Relaxed crystal structures

CaSeO4 (Cmce), relaxed in r2SCAN:
{"group": "Cmce", "cell": {"a": 7.204, "b": 14.416, "c": 6.376}, "sites": [["Ca", "8f", 0, 0.1247, 0.1203], ["Se", "8f", 0, 0.1233, 0.6165], ["O", "8f", 0, 0.0389, 0.7898], ["O", "8f", 0, 0.2184, 0.759], ["O", "16g", 0.1786, 0.1192, 0.4563]]}

CaRh2O4 (P21/m), relaxed in r2SCAN:
{"group": "P2_1/m", "cell": {"a": 5.309, "b": 6.127, "c": 5.608, "beta": 106.84}, "sites": [["Ca", "2e", 0.6952, 0.25, 0.5115], ["Rh", "2a", 0, 0, 0], ["Rh", "2e", 0.4915, 0.25, -0.0135], ["O", "4f", 0.3967, 0.0052, 0.2015], ["O", "2e", 0.8792, 0.25, 0.183], ["O", "2e", 0.9019, 0.75, 0.1988]]}

Tl2CaO4 (Fd-3m), relaxed in r2SCAN:
{"group": "Fd-3m", "origin": 2, "cell": {"a": 9.572}, "sites": [["Ca", "8a", 0.125, 0.125, 0.125], ["Tl", "16d", 0.5, 0.5, 0.5], ["O", "32e", 0.2612, 0.2612, 0.2612]]}

CaLuInO4 (Imma), relaxed in r2SCAN:
{"group": "Imma", "cell": {"a": 6.678, "b": 6.59, "c": 9.314}, "sites": [["Ca", "4e", 0, 0.25, 0.127], ["In", "4b", 0, 0, 0.5], ["Lu", "4d", 0.25, 0.25, 0.75], ["O", "8h", 0, 0.9721, 0.263], ["O", "8i", 0.2803, 0.25, 0.99]]}

CaCo2O4 (Pmmn), relaxed in r2SCAN:
{"group": "Pmmn", "origin": 2, "cell": {"a": 2.922, "b": 10.551, "c": 4.832}, "sites": [["Ca", "2b", 0.25, 0.75, 0.5775], ["Co", "4e", 0.25, -0.0026, 0.2467], ["O", "4e", 0.25, 0.9088, 0.9083], ["O", "4e", 0.25, 0.096, 0.5811]]}

CaCo2O4 (P21/m), relaxed in PBEsol:
{"group": "P2_1/m", "cell": {"a": 4.906, "b": 5.659, "c": 5.518, "beta": 106.07}, "sites": [["Ca", "2e", 0.6995, 0.25, 0.5095], ["Co", "2a", 0, 0, 0], ["Co", "2e", 0.4961, 0.25, -0.0083], ["O", "4f", 0.3941, 0.0039, 0.19], ["O", "2e", 0.885, 0.25, 0.1759], ["O", "2e", 0.8912, 0.75, 0.1851]]}
